Relaxed structures from a DFT study of Pt on Si's site next to interstitial H in Si (Fd-3m)

They can include metastable forms, forms that only their symmetry keeps from distorting, and reference structures, such as a clean host or a free molecule. Many lattices were held, and may come from another functional. Learned potentials proposed many of the starting structures, and made any amorphous part.

A supercell with the defect (1 H, 1 Pt and 215 Si atoms, charge -1), relaxed in r2SCAN:
217
Lattice="16.3327 0 0 0 0 16.3327 0 -16.3327 0" pbc="T T T"
Si 6.124 -15.655 0.669
Si 11.57 -15.656 0.683
Si 0.684 -15.649 0.691
Si 3.402 -12.931 0.672
Si 8.849 -12.935 0.678
Si 14.296 -12.925 0.687
Si 0.678 -10.209 0.67
Si 6.122 -10.211 0.679
Si 11.568 -10.215 0.674
Si 3.399 -7.484 0.678
Si 8.841 -7.492 0.681
Si 14.285 -7.503 0.696
Si 0.678 -4.765 0.686
Si 6.118 -4.765 0.675
Si 11.551 -4.781 0.709
Si 3.411 -2.037 0.69
Si 8.833 -2.047 0.693
Si 14.288 -2.046 0.691
Si 4.768 -14.29 2.032
Si 10.21 -14.293 2.042
Si 15.657 -14.285 2.048
Si 2.044 -11.565 2.032
Si 7.488 -11.571 2.039
Si 12.932 -11.565 2.043
Si 10.207 -8.855 2.038
Si 15.652 -8.855 2.042
Si 4.762 -8.845 2.039
Si 2.041 -6.124 2.044
Si 7.479 -6.127 2.038
Si 4.77 -3.401 2.045
Si 15.651 -3.405 2.049
Si 2.048 -0.677 2.048
Si 7.48 -0.681 2.04
Si 12.929 -0.682 2.048
Si 12.926 -6.139 2.055
Si 10.194 -3.407 2.055
Si 8.845 -15.655 3.399
Si 3.413 -15.648 3.402
Si 14.292 -15.65 3.404
Si 0.685 -12.92 3.402
Si 6.127 -12.932 3.401
Si 11.571 -12.931 3.402
Si 3.401 -10.206 3.401
Si 8.847 -10.212 3.404
Si 14.291 -10.202 3.402
Si 0.679 -7.488 3.401
Si 6.121 -7.486 3.404
Si 11.563 -7.499 3.411
Si 3.402 -4.762 3.403
Si 8.834 -4.77 3.411
Si 14.288 -4.769 3.406
Si 0.683 -2.041 3.405
Si 6.132 -2.041 3.402
Si 11.564 -2.045 3.406
Si 2.05 -14.282 4.757
Si 7.492 -14.29 4.763
Si 12.933 -14.287 4.765
Si 4.766 -11.567 4.76
Si 10.212 -11.571 4.766
Si 15.656 -11.55 4.754
Si 12.93 -8.852 4.772
Si 2.043 -8.841 4.764
Si 7.486 -8.847 4.764
Si 4.762 -6.121 4.767
Si 10.201 -6.132 4.763
Si 15.652 -6.127 4.765
Si 2.046 -3.399 4.766
Si 7.48 -3.403 4.772
Si 12.928 -3.405 4.765
Si 4.782 -0.677 4.754
Si 10.205 -0.68 4.763
Si 15.655 -0.678 4.762
Si 6.137 -15.652 6.127
Si 11.572 -15.656 6.122
Si 0.69 -15.643 6.112
Si 3.408 -12.925 6.127
Si 8.853 -12.933 6.128
Si 14.298 -12.905 6.103
Si 0.681 -10.196 6.127
Si 6.125 -10.208 6.126
Si 11.57 -10.215 6.135
Si 3.4 -7.479 6.129
Si 8.843 -7.489 6.132
Si 14.287 -7.484 6.128
Si 0.676 -4.76 6.124
Si 6.118 -4.763 6.136
Si 11.562 -4.771 6.12
Si 3.426 -2.035 6.105
Si 8.847 -2.045 6.128
Si 14.291 -2.041 6.12
Si 15.662 -14.255 7.446
Si 2.074 -0.67 7.449
Si 4.777 -14.286 7.483
Si 10.214 -14.298 7.489
Si 2.046 -11.555 7.484
Si 7.492 -11.568 7.485
Si 12.934 -11.577 7.493
Si 4.765 -8.841 7.485
Si 10.21 -8.848 7.491
Si 15.65 -8.839 7.493
Si 2.034 -6.118 7.49
Si 7.484 -6.123 7.492
Si 12.928 -6.119 7.485
Si 4.755 -3.398 7.494
Si 10.212 -3.405 7.483
Si 15.647 -3.401 7.485
Si 7.493 -0.683 7.493
Si 12.93 -0.685 7.483
Si 3.412 -15.642 8.838
Si 14.313 -15.621 8.779
Si 0.69 -12.921 8.838
Si 6.136 -12.928 8.85
Si 11.567 -7.481 8.849
Si 8.851 -4.766 8.849
Si 14.254 -4.735 8.85
Si 11.594 -2.077 8.846
Si 0.706 -2.017 8.785
Si 8.863 -15.664 8.858
Si 11.581 -12.952 8.86
Si 3.405 -10.196 8.85
Si 8.85 -10.212 8.852
Si 14.291 -10.208 8.852
Si 0.668 -7.468 8.859
Si 6.12 -7.482 8.852
Si 3.379 -4.751 8.861
Si 6.124 -2.042 8.852
Si 15.71 -0.613 10.079
Si 7.496 -14.298 10.209
Si 12.954 -14.327 10.207
Si 2.087 -14.245 10.199
Si 10.216 -11.58 10.208
Si 15.654 -11.573 10.207
Si 4.784 -11.549 10.205
Si 2.034 -8.836 10.21
Si 7.492 -8.84 10.209
Si 12.929 -8.843 10.21
Si 4.752 -6.116 10.209
Si 10.215 -6.118 10.217
Si 15.624 -6.095 10.204
Si 2.003 -3.378 10.209
Si 7.49 -3.404 10.21
Si 4.759 -0.679 10.207
Si 10.236 -0.707 10.202
Si 13.001 -3.325 10.272
Si 0.709 -15.623 11.485
Si 11.594 -4.738 11.535
Si 11.653 -15.753 11.578
Si 6.126 -15.655 11.569
Si 8.875 -12.959 11.573
Si 3.431 -12.901 11.564
Si 14.296 -12.945 11.567
Si 0.677 -10.207 11.569
Si 6.136 -10.197 11.569
Si 11.57 -10.212 11.569
Si 3.373 -7.457 11.574
Si 8.851 -7.482 11.566
Si 14.284 -7.475 11.572
Si 6.121 -4.762 11.57
Si 0.579 -4.68 11.582
Si 3.388 -2.036 11.568
Si 8.858 -2.049 11.572
Pt 14.421 -1.926 11.562
H 15.414 -0.955 12.391
Si 4.76 -14.294 12.927
Si 10.259 -14.345 12.922
Si 15.654 -14.328 12.906
Si 2.039 -11.572 12.927
Si 7.496 -11.583 12.927
Si 12.934 -11.578 12.924
Si 10.205 -8.851 12.929
Si 4.75 -8.837 12.927
Si 15.646 -8.842 12.926
Si 1.988 -6.074 12.924
Si 7.482 -6.128 12.929
Si 12.913 -6.116 12.928
Si 4.754 -3.399 12.924
Si 10.216 -3.421 12.928
Si 2.003 -0.68 12.907
Si 7.49 -0.686 12.925
Si 15.525 -3.363 13.043
Si 12.977 -0.811 13.027
Si 3.381 -15.663 14.273
Si 8.857 -15.664 14.288
Si 14.279 -15.668 14.309
Si 0.67 -12.951 14.273
Si 6.125 -12.936 14.288
Si 11.578 -12.945 14.287
Si 3.397 -10.208 14.288
Si 8.846 -10.215 14.289
Si 14.289 -10.212 14.286
Si 0.669 -7.477 14.29
Si 6.119 -7.488 14.29
Si 11.564 -7.488 14.288
Si 3.389 -4.756 14.289
Si 8.844 -4.769 14.288
Si 14.261 -4.803 14.348
Si 0.671 -2.058 14.316
Si 11.538 -2.073 14.34
Si 6.121 -2.043 14.286
Si 2.038 -14.295 15.645
Si 7.493 -14.294 15.644
Si 4.765 -11.569 15.646
Si 10.21 -11.58 15.643
Si 15.654 -11.576 15.64
Si 7.482 -8.852 15.649
Si 2.039 -8.841 15.645
Si 12.928 -8.85 15.648
Si 4.755 -6.124 15.644
Si 7.483 -3.405 15.648
Si 4.757 -0.679 15.64
Si 12.937 -14.287 15.665
Si 10.203 -6.13 15.654
Si 15.646 -6.147 15.681
Si 2.051 -3.398 15.671
Si 12.91 -3.425 15.695
Si 10.191 -0.688 15.676
Si 15.658 -0.678 15.673
